Relaxed surfaces of Sr2WO5 (Pnma)

Miller indices refer to the conventional cell with roughly a = 7.2 Å, b = 5.6 Å, c = 11.0 Å. A slab's termination, or an adsorbate's site, needn't be the most stable one. Unless it was free, the lattice is the bulk crystal's, which may come from another functional.

A (123) slab (100 O, 40 Sr and 20 W atoms), relaxed in r2SCAN+rVV10 with the first 78 atoms held:
160
Lattice="14.1693 0 0 5.0744 14.4795 0 0 0 28.3314" pbc="T T F"
O 7.74 1.183 11.881
O 8.306 6.903 11.906
Sr 10.588 8.616 11.908
O 12.866 7.456 12.043
O 10.324 0.222 12.051
O 8.533 4.159 12.082
O 3.615 5.808 12.063
O 10.699 5.808 12.063
O 11.074 11.394 12.075
O 6.152 13.047 12.063
O 13.237 13.047 12.063
Sr 10.811 2.999 12.217
O 13.092 4.712 12.22
O 13.659 10.432 12.245
W 3.211 7.808 12.309
Sr 15.67 11.823 12.329
O 5.731 4.268 12.381
Sr 8.426 11.568 12.421
O 17.007 9.542 12.745
O 14.466 2.308 12.752
Sr 2.403 0.873 12.987
O 17.916 12.477 13.034
W 8.849 0.186 13.128
W 8.935 5.621 13.101
Sr 15.381 4.934 13.241
O 4.942 7.81 13.194
O 3.318 3.5 13.476
O 5.852 10.745 13.484
O 12.053 1.539 13.848
Sr 14.432 8.719 13.808
Sr 7.189 8.464 13.9
W 5.478 12.479 13.919
O 4.692 1.095 14.009
Sr 6.973 2.809 14.011
O 9.2 9.855 13.983
O 9.251 1.649 14.146
O 0 0 14.166
O 7.085 0 14.166
O 7.459 5.586 14.177
O 2.537 7.24 14.166
O 9.622 7.24 14.166
O 11.784 8.894 14.154
O 9.993 12.831 14.185
O 10.044 4.624 14.348
Sr 12.27 11.671 14.32
O 14.552 13.384 14.323
W 13.766 2 14.412
Sr 12.055 6.015 14.431
Sr 4.812 5.76 14.524
O 7.191 12.94 14.484
O 13.392 3.735 14.848
O 15.925 10.98 14.855
O 14.302 6.669 15.137
Sr 3.862 9.545 15.09
W 10.309 8.858 15.231
W 10.395 14.293 15.204
O 1.327 2.002 15.297
Sr 16.841 13.606 15.344
O 2.237 4.937 15.587
O 4.778 12.172 15.579
Sr 10.817 2.912 15.911
Sr 3.574 2.657 16.003
W 16.032 6.671 16.022
O 13.512 10.211 15.951
O 5.585 4.047 16.086
O 6.151 9.767 16.111
Sr 8.433 11.48 16.114
O 10.711 10.321 16.249
O 6.007 1.432 16.269
O 13.092 1.432 16.269
O 8.169 3.086 16.257
O 6.378 7.023 16.288
O 8.544 8.672 16.269
O 15.629 8.672 16.269
O 8.919 14.258 16.28
Sr 8.655 5.863 16.423
O 10.937 7.576 16.426
O 11.504 13.296 16.451
O 11.724 3.162 7.561
O 7.863 10.16 7.966
O 10.26 0.943 8.382
O 7.539 13.601 8.517
W 10.912 2.499 8.934
Sr 9.369 12.074 9.035
O 8.022 7.55 9.067
O 9.297 3.274 9.444
W 7.754 9.28 9.482
Sr 9.584 5.785 9.735
O 4.966 13.014 9.796
Sr 14 14.049 9.84
Sr 2.515 5.901 9.85
O 14.089 5.956 9.928
O 11.504 7.127 9.887
O 11.774 12.838 9.863
O 11.685 4.43 10.007
O 12.094 10.001 9.959
O 4.71 4.569 10.052
O 14.319 11.7 10.103
W 6.732 13.488 10.092
O 7.179 11.499 10.229
O 12.047 1.868 10.271
Sr 14.015 8.631 10.297
Sr 14.244 3.055 10.361
Sr 6.942 3.067 10.54
O 6.242 9.001 10.452
O 9.159 9.831 10.464
O 1.208 0.762 10.557
O 3.77 7.993 10.577
W 12.514 5.92 10.899
W 12.565 11.44 10.914
O 2.245 3.855 11.004
Sr 5.907 6.596 11
Sr 4.952 10.897 11.067
O 8.553 13.595 11.052
O 4.586 2.074 11.313
Sr 13.141 0.067 11.682
W 4.024 3.743 11.724
O 15.64 7.37 11.771
Sr 10.757 14.172 11.901
Sr 8.487 0.308 16.43
O 3.604 7.109 16.56
W 15.22 10.737 16.608
Sr 6.103 14.413 16.65
O 14.658 12.405 17.019
O 10.691 0.884 17.28
Sr 14.291 3.583 17.265
Sr 13.337 7.883 17.332
O 16.999 10.624 17.328
W 6.678 3.039 17.418
W 6.73 8.559 17.432
O 15.474 6.487 17.755
Sr 12.302 11.412 17.791
O 18.036 13.717 17.774
O 10.085 4.649 17.868
O 13.002 5.479 17.879
Sr 5.229 5.848 18.034
Sr 4.999 11.424 17.97
O 12.065 2.981 18.103
O 7.197 12.612 18.061
W 12.512 0.992 18.24
O 4.925 2.779 18.228
O 14.533 9.911 18.279
O 7.558 10.049 18.324
O 7.149 4.479 18.372
O 7.74 7.353 18.444
O 5.155 8.524 18.403
Sr 5.244 0.43 18.491
O 14.278 1.466 18.535
O 7.469 1.642 18.469
Sr 16.729 8.578 18.481
Sr 9.66 8.695 18.596
W 11.49 5.2 18.85
O 9.947 11.205 18.888
Sr 9.875 2.406 19.296
O 11.222 6.929 19.265
W 8.332 11.981 19.397
O 11.705 0.879 19.814
O 8.984 13.536 19.949
O 11.381 4.32 20.366
O 7.519 11.318 20.77

A (012) slab (60 O, 24 Sr and 12 W atoms), relaxed in r2SCAN+rVV10 with the first 42 atoms held:
96
Lattice="7.1567 0 0 0 15.5292 0 0 0 28.6629" pbc="T T F"
W 5.809 2.452 11.887
O 0.274 6.482 12.036
Sr 3.421 14.336 12.127
O 2.438 4.787 12.279
O 1.141 12.545 12.286
O 4.719 1.119 12.495
O 6.016 8.876 12.502
O 3.852 7.182 12.745
Sr 7 14.856 12.654
W 2.231 11.211 12.894
Sr 5.847 11.369 13.054
O 5.194 3.748 13.199
O 0 1.966 13.361
O 3.578 9.731 13.361
O 1.963 0.185 13.523
Sr 1.31 8.092 13.668
W 4.926 8.25 13.828
O 3.305 12.28 13.977
Sr 0.157 4.606 14.068
O 2.438 2.814 14.227
O 1.141 10.586 14.22
O 6.016 6.917 14.436
O 4.719 14.674 14.443
Sr 3.735 5.125 14.595
O 6.883 12.98 14.686
W 1.347 1.48 14.835
Sr 4.888 1.638 14.995
O 5.541 9.546 15.14
O 0 0 15.302
O 3.578 7.765 15.302
O 1.615 5.983 15.464
Sr 2.269 13.891 15.609
W 5.809 14.049 15.769
O 0.274 2.549 15.918
Sr 3.421 10.404 16.009
O 2.438 0.855 16.161
O 1.141 8.612 16.168
O 6.016 4.943 16.384
O 4.719 12.715 16.377
Sr 7 10.924 16.536
O 3.852 3.249 16.627
W 2.231 7.279 16.776
O 3.578 15.503 7.745
O 1.164 1.441 8.142
O 5.7 12.593 8.483
W 2.115 0.067 8.737
O 0.885 14.272 8.694
Sr 7.025 3.342 9.009
O 3.382 10.854 9.061
Sr 5.634 14.98 9.096
O 1.966 4.143 9.732
O 7.004 5.815 9.659
O 3.377 13.479 9.722
W 4.579 12.035 9.769
Sr 0.927 12.093 9.77
O 2.403 6.947 10.305
O 5.854 10.629 10.326
O 2.612 0.451 10.416
Sr 0.089 8.421 10.417
O 4.769 3.163 10.555
O 6.73 1.25 10.727
W 1.419 5.501 10.834
Sr 3.724 9.125 10.852
O 5.658 13.382 11.112
Sr 5.03 5.493 11.286
O 0.033 3.823 11.474
O 1.562 9.889 11.58
O 3.653 11.578 11.569
Sr 2.319 2.443 11.726
Sr 5.897 7.288 16.936
O 0.075 13.682 17.094
O 5.14 15.371 17.083
O 3.611 5.908 17.189
Sr 1.451 4.238 17.377
O 2.08 11.878 17.551
Sr 0.146 0.606 17.811
W 4.997 4.23 17.829
O 3.151 8.481 17.936
O 1.19 6.568 18.108
Sr 3.668 1.31 18.246
O 6.19 9.28 18.247
O 2.276 14.631 18.337
O 5.982 2.783 18.358
O 5.544 5.588 18.931
O 6.955 11.781 18.94
W 1.001 13.225 18.894
Sr 4.505 13.167 18.893
O 3.426 3.916 19.004
Sr 2.056 10.281 19.567
O 6.96 14.406 19.602
Sr 3.447 6.389 19.654
W 5.694 9.664 19.926
O 4.463 10.989 19.969
O 2.121 12.667 20.18
O 4.742 8.289 20.521
O 7.156 9.757 20.918

A (110) slab (60 O, 24 Sr and 12 W atoms), relaxed in r2SCAN+rVV10 with the first 40 atoms held:
96
Lattice="9.0417 0 0 0 10.9095 0 0 0 29.3063" pbc="T T F"
O 2.594 6.667 12.066
O 7.109 9.698 12.074
O 5.149 7.684 12.299
Sr 0.72 8.552 12.37
O 1.061 2.229 12.633
Sr 5.489 3.097 12.562
O 3.615 1.212 12.867
O 8.142 4.243 12.859
W 1.911 0.708 13.29
Sr 1.881 4.522 13.267
O 6.644 1.136 13.454
O 0 0 13.56
O 4.521 5.455 13.56
O 2.398 9.773 13.666
W 7.131 10.202 13.83
Sr 7.161 6.388 13.853
O 0.9 6.667 14.261
O 5.427 9.698 14.253
O 7.981 8.681 14.486
Sr 3.552 7.812 14.557
Sr 8.322 2.357 14.749
O 3.893 3.226 14.82
O 1.933 1.212 15.046
O 6.447 4.243 15.054
Sr 4.713 0.933 15.454
W 4.743 4.747 15.477
O 0.434 4.319 15.64
O 7.353 0 15.747
O 2.832 5.455 15.747
O 5.23 6.591 15.853
W 0.922 6.163 16.017
Sr 0.951 9.977 16.04
O 8.259 6.667 16.44
O 3.732 9.698 16.448
O 1.772 7.684 16.673
Sr 6.385 8.552 16.744
Sr 2.112 3.097 16.936
O 6.725 2.229 17.007
O 0.238 1.212 17.24
O 4.765 4.243 17.233
O 6.297 0.997 7.857
O 1.597 9.051 7.898
Sr 3.93 8.56 8.298
O 4.22 2.447 8.83
O 3.281 0.016 8.87
W 5.048 0.774 9.046
O 0.668 0.758 9.102
Sr 5.641 4.342 9.155
O 7.803 5.672 9.384
O 5.527 9.776 9.399
W 1.416 10.038 9.41
O 4.332 6.534 9.777
Sr 1.298 6.697 9.77
O 8.991 9.114 10.019
Sr 2.27 2.35 10.302
Sr 6.857 7.875 10.345
O 2.597 8.777 10.31
O 7.331 3.224 10.502
O 5.559 1.138 10.748
O 0.888 4.423 10.661
Sr 8.087 0.891 11.054
W 8.183 4.771 11.069
O 1.671 0.02 11.337
O 3.742 4.304 11.285
O 6.145 5.397 11.437
W 4.309 6.112 11.645
O 8.555 6.607 11.659
Sr 4.336 9.975 11.78
Sr 7.538 4.521 17.526
O 3.319 1.152 17.647
W 7.565 0.658 17.661
O 5.729 10.852 17.869
O 1.161 5.475 17.969
O 8.132 9.758 18.021
W 3.691 10.225 18.238
Sr 3.787 6.346 18.252
O 6.315 6.593 18.559
O 1.944 9.877 18.645
O 4.543 8.679 18.804
Sr 5.017 2.421 18.962
O 0.235 3.322 18.997
Sr 0.562 7.804 19.004
O 2.883 3.66 19.287
O 7.542 1.079 19.529
Sr 1.535 1.242 19.536
O 4.071 0.217 19.922
O 6.347 4.321 19.908
W 1.416 4.584 19.896
O 2.164 6.213 20.205
Sr 6.233 9.797 20.151
W 6.826 6.229 20.26
O 8.593 5.471 20.436
O 7.654 7.901 20.477
Sr 7.944 3.105 21.008
O 1.236 3.596 21.408
O 5.577 6.452 21.449

A (011) slab (60 O, 24 Sr and 12 W atoms), relaxed in r2SCAN+rVV10 with the first 42 atoms held:
96
Lattice="7.1567 0 0 0 12.2291 0 0 0 30.1886" pbc="T T F"
O 5.194 2.886 12.078
O 5.541 9.001 12.078
O 4.719 0.17 12.245
O 6.016 6.284 12.245
Sr 0.157 3.976 12.63
Sr 3.421 10.09 12.63
O 0 1.248 12.797
O 3.578 7.363 12.797
Sr 3.735 4.636 12.964
Sr 7 10.75 12.964
O 2.438 2.327 13.349
O 1.141 8.442 13.349
O 1.615 5.725 13.516
O 1.963 11.84 13.516
W 1.347 1.256 14.349
W 2.231 7.37 14.349
Sr 4.888 1.456 14.451
Sr 5.847 7.571 14.451
O 6.016 5.031 14.718
O 4.719 11.146 14.718
O 0.274 2.613 15.036
O 3.305 8.727 15.036
O 0 0 15.261
O 3.578 6.115 15.261
O 3.852 3.502 15.487
O 6.883 9.616 15.487
O 2.438 1.083 15.805
O 1.141 7.198 15.805
Sr 1.31 4.658 16.072
Sr 2.269 10.773 16.072
W 4.926 4.859 16.174
W 5.809 10.973 16.174
O 5.194 0.389 17.007
O 5.541 6.504 17.007
O 6.016 3.787 17.174
O 4.719 9.902 17.174
Sr 0.157 1.479 17.559
Sr 3.421 7.593 17.559
O 3.578 4.866 17.726
O 0 10.981 17.726
Sr 3.735 2.139 17.893
Sr 7 8.253 17.893
O 6.948 3.702 8.075
Sr 0.092 6.298 8.088
O 3.564 9.564 8.089
O 2.289 4.989 8.234
O 0.906 10.903 8.234
Sr 7.091 1.041 8.302
Sr 3.562 7.176 8.382
O 1.97 2.126 8.628
O 1.466 8.062 8.682
W 2.066 9.925 9.212
W 1.386 3.755 9.269
O 5.818 7.565 9.643
Sr 5.558 10.099 9.638
Sr 5.041 3.881 9.727
O 4.858 1.453 9.755
O 0.299 5.116 10.164
O 3.105 11.127 10.165
O 0.085 2.449 10.433
O 3.474 8.505 10.497
O 6.859 12.058 10.54
O 3.914 5.91 10.558
O 0.988 9.633 10.712
O 2.471 3.65 10.764
Sr 2.443 1.108 11.041
Sr 1.229 7.235 11.187
W 5.883 1.226 11.278
W 4.85 7.362 11.275
O 1.069 5.806 18.339
O 2.36 12.116 18.366
O 1.671 3.153 18.61
O 2.058 9.409 18.639
Sr 5.947 5.1 19.276
W 2.304 4.846 19.369
W 1.18 11.052 19.36
Sr 4.882 11.296 19.487
O 0.026 0.273 19.731
O 5.766 7.436 19.782
O 3.008 6.501 19.981
O 6.995 9.74 20.056
O 3.877 3.955 20.158
O 6.345 2.971 20.288
O 3.955 1.206 20.47
O 1.407 4.54 20.934
O 2.106 11.117 20.898
Sr 1.323 1.863 20.993
Sr 2.411 8.699 21.164
W 5.88 8.382 21.323
W 5.104 2.266 21.396
O 4.701 9.764 21.356
Sr 3.409 5.328 22.235
O 0.258 8.203 22.233
O 6.218 1.242 22.277
O 4.766 7.304 22.279
O 4.329 3.224 22.71

A (210) slab (80 O, 32 Sr and 16 W atoms), relaxed in r2SCAN+rVV10 with the first 54 atoms held:
128
Lattice="10.9095 0 0 0 13.1665 0 0 0 28.4978" pbc="T T F"
Sr 7.812 0.871 11.864
Sr 8.552 7.454 11.864
O 3.226 0.637 12.226
O 6.667 5.585 12.2
O 2.229 7.22 12.226
O 9.698 12.168 12.2
W 6.163 3.837 12.367
Sr 9.977 3.816 12.399
Sr 6.388 10.4 12.399
W 10.202 10.42 12.367
O 5.455 1.945 12.747
O 0 8.528 12.747
Sr 0.933 0.074 13.096
W 4.747 0.053 13.127
W 0.708 6.636 13.127
Sr 4.522 6.657 13.096
O 7.684 3.253 13.268
O 1.212 4.888 13.294
O 8.681 9.837 13.268
O 4.243 11.472 13.294
Sr 3.097 3.019 13.63
O 9.773 6.302 13.644
Sr 2.357 9.603 13.63
O 6.591 12.885 13.644
O 9.698 1.329 13.707
O 6.667 7.913 13.707
O 5.455 4.264 14.249
O 0 10.847 14.249
O 4.243 0.616 14.791
O 1.212 7.199 14.791
O 1.136 2.226 14.854
Sr 7.812 5.509 14.868
O 4.319 8.81 14.854
Sr 8.552 12.092 14.868
O 9.698 3.64 15.203
O 3.226 5.275 15.229
O 6.667 10.223 15.203
O 2.229 11.858 15.229
Sr 6.388 1.871 15.402
W 10.202 1.892 15.371
W 6.163 8.475 15.371
Sr 9.977 8.455 15.402
O 0 0 15.751
O 5.455 6.583 15.751
Sr 0.933 4.712 16.099
W 4.747 4.691 16.131
W 0.708 11.275 16.131
Sr 4.522 11.295 16.099
O 8.681 1.308 16.272
O 4.243 2.943 16.298
O 7.684 7.892 16.272
O 1.212 9.527 16.298
Sr 2.357 1.074 16.633
Sr 3.097 7.658 16.633
O 9.186 4.993 7.92
O 7.178 11.576 7.92
O 10.72 1.521 8.565
O 5.644 8.104 8.565
O 0.806 6.307 8.878
O 4.649 12.89 8.878
Sr 8.674 2.782 8.974
Sr 7.69 9.365 8.974
W 10.042 5.661 9.33
W 6.323 12.245 9.33
O 7.135 0.788 9.388
O 9.229 7.371 9.388
O 2.37 2.653 9.531
O 3.085 9.236 9.531
Sr 6.584 6.008 9.639
Sr 9.78 12.591 9.639
O 0.012 3.958 9.877
O 5.443 10.542 9.877
W 0.77 1.946 10.105
W 4.685 8.529 10.105
Sr 4.536 1.762 10.193
Sr 0.919 8.345 10.193
O 1.163 0.161 10.389
O 4.291 6.744 10.389
Sr 2.244 5.016 10.479
Sr 3.211 11.599 10.479
O 6.521 3.351 10.648
O 8.708 5.085 10.585
O 9.843 9.935 10.648
O 7.656 11.669 10.585
O 9.749 1.726 10.861
O 6.615 8.309 10.861
O 0.012 6.287 11.348
O 5.443 12.871 11.348
O 1.113 2.445 11.918
O 4.342 9.028 11.918
O 4.309 4.237 11.961
O 1.145 10.82 11.961
O 9.793 6.161 16.63
O 6.571 12.745 16.63
O 6.57 4.289 16.82
O 9.794 10.872 16.82
O 0.006 2.297 17.343
O 5.448 8.88 17.343
O 4.305 5.222 17.893
O 1.149 11.806 17.893
Sr 8.603 3.326 18.051
O 2.174 3.455 18.075
Sr 7.761 9.909 18.051
O 3.281 10.038 18.075
Sr 10.002 0.107 18.221
O 4.414 0.452 18.231
Sr 6.362 6.69 18.221
O 1.041 7.035 18.231
W 10.04 6.411 18.36
W 6.324 12.994 18.36
O 6.695 1.616 18.722
Sr 4.529 2.782 18.722
O 9.669 8.199 18.722
Sr 0.925 9.365 18.722
O 10.892 4.789 18.827
O 5.473 11.372 18.827
O 8.469 5.75 19.017
O 7.895 12.333 19.017
O 1.618 1.034 19.312
W 0.87 2.686 19.26
O 3.837 7.617 19.312
W 4.584 9.269 19.26
Sr 2.387 5.544 19.484
Sr 3.068 12.128 19.484
O 10.071 2.261 19.746
O 6.293 8.844 19.746
O 1.642 3.505 20.66
O 3.812 10.088 20.66

A (211) slab (80 O, 32 Sr and 16 W atoms), relaxed in r2SCAN+rVV10 with the first 46 atoms held:
128
Lattice="12.2291 0 0 -4.9938 12.1828 0 0 0 27.3846" pbc="T T F"
O 2.327 1.224 11.646
Sr 10.09 0.064 12.019
O 7.198 3.974 12.038
W 7.37 2.155 12.066
O 7.363 0.107 12.244
O -1.248 6.199 12.244
Sr 8.253 6.426 12.216
Sr 5.074 8.307 12.156
Sr 4.658 4.091 12.333
Sr 1.479 5.971 12.273
W 2.362 10.242 12.423
Sr 4.636 0.15 12.47
O 2.534 8.424 12.45
O 7.405 11.173 12.843
O 1.083 3.212 13.088
Sr 10.773 3.528 13.109
W -3.753 9.723 13.138
O -2.108 10.759 13.129
O 8.727 2.08 13.339
O 4.007 10.555 13.41
O 5.945 5.976 13.492
O 7.12 8.536 13.603
O 6.115 2.102 13.692
O -2.497 8.193 13.692
O 0.116 7.85 13.781
O 1.29 10.411 13.893
O 3.502 2.124 14.046
O 3.228 5.832 13.974
W -1.241 6.663 14.247
Sr 1.456 0.676 14.276
O 11.146 0.993 14.296
O 9.343 5.628 14.255
O -0.17 5.213 14.542
Sr 7.593 4.054 14.915
O 4.701 7.963 14.934
W 4.873 6.144 14.962
Sr 7.571 0.113 15.052
O 4.866 4.097 15.14
O -3.745 10.188 15.14
Sr 5.756 10.416 15.111
Sr 2.161 8.08 15.229
Sr -1.018 9.961 15.169
O 5.031 0.23 15.346
W 4.859 2.049 15.319
Sr 2.139 4.14 15.365
O 9.902 2.98 15.739
O 4.198 0.335 7.638
O 6.153 9.931 7.813
O -2.894 10.394 8.233
O 3.354 10.369 8.248
O 3.184 6.329 8.405
O 0.057 9.805 8.392
W -1.235 11.014 8.492
O -1.048 4.961 8.597
Sr 1.391 4.756 8.812
O 5.021 4.474 9.109
Sr 7.778 8.545 9.139
W 5.011 10.402 9.074
O 10.203 0.035 9.236
O 1.217 2.302 9.313
Sr 3.783 2.149 9.413
Sr 10.843 2.505 9.398
O 4.695 8.189 9.383
Sr 2.099 8.565 9.363
W 4.673 6.302 9.48
Sr 7.402 4.197 9.58
Sr 2.185 12.039 9.666
O 6.604 6.453 9.793
O -2.411 7.138 9.892
O 0.381 6.774 10.135
W -1.291 5.765 10.242
O -1.329 11.618 10.164
O 8.373 1.98 10.483
O 6.217 10.03 10.497
Sr -4.037 11.691 10.474
O 9.588 4.53 10.697
O 3.617 10.38 10.776
O 5.729 1.908 10.913
O 2.634 3.865 10.869
O 0.002 4.221 10.88
O 4.002 6.219 11.115
O 0.98 10.315 11.102
O -0.375 1.626 11.348
O -3.48 9.272 11.329
W 1.239 2.669 11.375
Sr -0.979 8.783 11.674
O 0.503 2.426 15.897
O -1.406 7.271 15.929
W 11.003 1.59 16.061
O 6.322 6.068 16.119
O 6.567 2.26 16.196
O 3.298 10.039 16.285
O 9.634 0.356 16.463
O 3.721 6.039 16.535
Sr 8.374 7.469 16.535
O 7.179 12.062 16.456
O 1.085 6.209 16.64
O -2.453 12.027 16.57
O 0.714 9.784 16.713
O 3.93 2.189 16.883
O 8.541 4.777 17.029
W -3.719 10.763 17.187
O 6.967 9.589 17.291
O -2.406 9.521 17.464
Sr -0.975 4.72 17.618
Sr -0.202 11.829 17.839
O 2.218 11.983 17.813
Sr 5.022 4.369 17.885
Sr 1.512 1.78 17.973
O 11.171 1.892 17.978
Sr 8.345 2.143 18.025
O 2.125 4.161 17.95
O 2.409 8.034 17.969
W 2.395 10.101 17.955
Sr 5.011 7.846 18.129
W 2.135 6.041 18.202
Sr -0.416 8.138 18.316
O -2.489 6.536 18.5
Sr 5.743 11.592 18.532
W 8.345 5.231 18.774
O -3.944 11.547 18.808
O 7.07 6.579 18.872
O 3.964 10.034 18.938
O 7.026 3.871 19.035
O 3.723 6.019 19.143
O 0.982 10.086 19.172
O 0.748 6.151 19.312
O 9.589 4.098 19.506

A (121) slab (100 O, 40 Sr and 20 W atoms), relaxed in r2SCAN+rVV10 with the first 77 atoms held:
160
Lattice="13.0474 0 0 -5.1963 13.1821 0 0 0 29.8703" pbc="T T F"
Sr -0.541 6.115 11.95
Sr 5.827 12.504 12.043
O 8.874 2.403 12.137
W 3.778 5.795 12.098
O 5.639 5.852 12.071
O -0.248 8.998 12.146
Sr -3.311 12.468 12.06
O 10.322 5.114 12.412
Sr 0.863 11.574 12.472
O 0 1.158 12.717
O 6.524 1.158 12.717
O -2.598 7.749 12.717
O 3.926 7.749 12.717
Sr 6.988 3.924 12.961
O -2.471 10.384 13.022
O 8.099 6.5 13.288
W 4.073 9.704 13.336
O -1.023 13.095 13.297
Sr 2.024 2.995 13.39
Sr 11.162 3.03 13.374
O 2.212 9.646 13.363
O 5.952 9.253 13.544
Sr 8.392 9.383 13.484
O 4.51 2.64 13.554
W -1.267 8.999 13.662
O 3.602 5.293 13.845
O 7.527 11.888 13.855
O 0.324 4.773 14.097
O 4.249 11.359 14.088
W 5.193 1.067 14.281
O 11.021 0.813 14.398
O -0.584 7.426 14.388
Sr 8.581 0.682 14.458
O 1.714 0.42 14.58
W 12.9 0.362 14.606
Sr 5.811 7.035 14.568
Sr 1.901 7.071 14.552
O -0.248 10.153 14.645
O 8.874 3.566 14.654
O 1.201 12.864 14.92
Sr 9.985 6.142 14.981
O 0 2.316 15.225
O 6.524 2.316 15.225
O -2.598 8.907 15.225
O 3.926 8.907 15.225
O 6.65 4.951 15.53
Sr -2.134 11.673 15.47
O 4.173 1.067 15.797
W 0.147 4.271 15.845
O 8.099 7.662 15.806
O 11.334 4.213 15.871
Sr 5.95 10.744 15.899
Sr 2.04 10.78 15.883
Sr 4.466 3.95 15.993
O 2.027 3.82 16.053
O 8.435 10.389 16.063
W 7.855 3.566 16.17
O 3.602 6.455 16.363
O 7.527 13.042 16.354
O 0.324 5.927 16.596
O 4.249 12.522 16.605
W 9.118 8.816 16.789
O 8.537 1.993 16.896
O 1.899 8.562 16.906
Sr -0.541 8.432 16.967
Sr 1.885 1.602 17.077
Sr 11.023 1.638 17.06
W 3.778 8.111 17.115
O 5.639 8.169 17.088
O 8.874 4.72 17.153
O -0.248 11.315 17.162
O -2.725 7.431 17.429
Sr 6.059 0.709 17.489
O 0 3.475 17.734
O 6.524 3.475 17.734
O -2.598 10.066 17.734
O 3.926 10.066 17.734
O 7.562 12.101 7.85
O -0.977 11.139 8.05
Sr -3.175 12.708 8.224
Sr 11.385 0.743 8.577
O 6.69 9.439 8.878
O 4.188 0.383 9.042
O 0.655 2.5 9.022
O -3.812 10.799 9.415
W 7.359 10.981 9.405
W -0.187 11.933 9.433
O 8.901 1.183 9.602
O 5.675 11.967 9.638
O 1.179 10.588 9.739
Sr 3.341 11.702 9.731
Sr 1.943 4.657 9.812
O 0.263 0.099 10.174
O 1.24 13.101 10.23
Sr 9.841 3.814 10.266
O -2.478 6.592 10.331
O 3.642 6.646 10.3
Sr -2.424 9.14 10.491
O 6.738 2.666 10.575
W 0.329 1.917 10.748
O 11.467 1.983 10.696
O 8.121 5.312 10.808
O -1.202 11.515 10.838
Sr 5.953 8.094 10.879
W 7.828 1.301 11.099
Sr 4.557 1.807 11.059
O 8.411 8.134 11.129
Sr 2.108 8.507 11.067
O 7.375 10.781 11.25
O 2.129 1.648 11.274
O 0.335 3.721 11.4
O 3.519 4.111 11.372
O 4.162 10.085 11.518
W 9.121 6.517 11.701
O 3.288 12.848 11.878
O 1.813 6.264 11.996
O -2.454 12.73 17.91
Sr 6.893 6.027 17.988
O 4.169 2.277 18.304
Sr 2.014 5.024 18.329
O 8.139 8.908 18.387
Sr -4.611 11.741 18.425
W 4.192 12.15 18.37
Sr -1.9 5.339 18.528
O 4.482 4.922 18.613
W -1.289 11.327 18.741
O 5.861 11.471 18.839
O -0.186 0.975 18.89
O 3.691 7.727 18.934
O 2.503 11.851 18.914
O 9.599 0.587 19.044
O 0.754 7.14 18.991
O 11.014 3.031 19.288
Sr 5.872 9.148 19.291
O -0.582 9.689 19.294
W 5.276 3.32 19.437
Sr 1.787 9.51 19.443
Sr 8.534 2.95 19.496
W -0.239 2.627 19.646
O 1.705 2.712 19.57
O -0.255 12.535 19.576
O 6.354 1.882 19.782
O 8.981 5.572 19.924
Sr 3.228 0.871 20.148
Sr -2.749 8.748 20.075
O -2.696 11.316 20.065
O 6.526 4.563 20.183
O 0.097 4.714 20.155
O 6.411 7.181 20.472
W 0.453 6.731 20.702
Sr 4.38 5.98 20.816
O 4.115 3.318 20.902
O -1.332 6.852 20.876
W 7.894 6.31 21.192
O -0.21 2.274 21.396
O 2.029 5.877 21.421
O 0.989 8.277 21.407
O 8.784 7.746 21.705
Sr 1.726 3.64 21.808
O 7.567 5.394 22.626
